Relaxed crystal structures

LiBH4 (Pnma), relaxed in r2SCANh:
{"group": "Pnma", "cell": {"a": 7.19, "b": 4.368, "c": 6.538}, "sites": [["Li", "4c", 0.1565, 0.25, 0.1133], ["B", "4c", 0.3113, 0.25, 0.4249], ["H", "4c", 0.4045, 0.25, 0.2688], ["H", "4c", 0.4113, 0.25, 0.575], ["H", "8d", 0.2109, 0.026, 0.4236]]}

LiAlH4 (P21/c), relaxed in r2SCANh:
{"group": "P2_1/c", "cell": {"a": 4.807, "b": 7.781, "c": 7.766, "beta": 112.11}, "sites": [["Li", "4e", 0.5743, 0.4642, 0.8262], ["Al", "4e", 0.1414, 0.2017, 0.9316], ["H", "4e", 0.1788, 0.0989, 0.7613], ["H", "4e", 0.3571, 0.3714, 0.9777], ["H", "4e", 0.243, 0.0821, 0.1142], ["H", "4e", 0.7983, 0.2635, 0.8727]]}

NaGaH4 (Cmcm), relaxed in r2SCANh:
{"group": "Cmcm", "cell": {"a": 6.989, "b": 6.338, "c": 7.045}, "sites": [["Na", "4c", 0, 0.6547, 0.25], ["Ga", "4c", 0, 0.1574, 0.25], ["H", "8g", 0.1829, 0.0103, 0.25], ["H", "8f", 0, 0.3077, 0.0708]]}

LiAlH4 (P21/c), relaxed in r2SCANh:
{"group": "P2_1/c", "cell": {"a": 5.122, "b": 4.246, "c": 5.038, "beta": 112.83}, "sites": [["Li", "2a", 0, 0, 0], ["Al", "2d", 0.5, 0, 0.5], ["H", "4e", 0.1843, 0.1734, 0.3755], ["H", "4e", 0.3708, 0.7228, 0.681]]}

NaGaH4 (I41/amd), relaxed in r2SCANh:
{"group": "I4_1/amd", "origin": 2, "cell": {"a": 7.105, "c": 6.136}, "sites": [["Na", "4a", 0, 0.75, 0.125], ["Ga", "4b", 0, 0.25, 0.375], ["H", "16h", 0, 0.0717, 0.2193]]}

NaGaH4 (P21/c), relaxed in r2SCANh:
{"group": "P2_1/c", "cell": {"a": 4.994, "b": 4.828, "c": 5.11, "beta": 101.08}, "sites": [["Na", "2a", 0, 0, 0], ["Ga", "2d", 0.5, 0, 0.5], ["H", "4e", 0.193, 0.1222, 0.4205], ["H", "4e", 0.395, 0.788, 0.7631]]}

NaAlH4 (P21/c), relaxed in r2SCANh:
{"group": "P2_1/c", "cell": {"a": 5.285, "b": 4.608, "c": 5.04, "beta": 102.4}, "sites": [["Na", "2a", 0, 0, 0], ["Al", "2d", 0.5, 0, 0.5], ["H", "4e", 0.1995, 0.1209, 0.4142], ["H", "4e", 0.4038, 0.7812, 0.7541]]}

LiAlH4 (Pnc2), relaxed in r2SCANh:
{"group": "Pnc2", "cell": {"a": 4.725, "b": 4.184, "c": 5.058}, "sites": [["Li", "2b", 0.5, 0, 0.635], ["Al", "2a", 0, 0, 0.3253], ["H", "4c", 0.8573, 0.2541, 0.0865], ["H", "4c", 0.3017, 0.2006, 0.3511]]}

LiAlH4 (Cmmm), relaxed in r2SCANh:
{"group": "Cmmm", "cell": {"a": 6.401, "b": 5.84, "c": 2.742}, "sites": [["Li", "2c", 0.5, 0, 0.5], ["Al", "2a", 0, 0, 0], ["H", "4h", 0.1776, 0, 0.5], ["H", "4i", 0, 0.2843, 0]]}
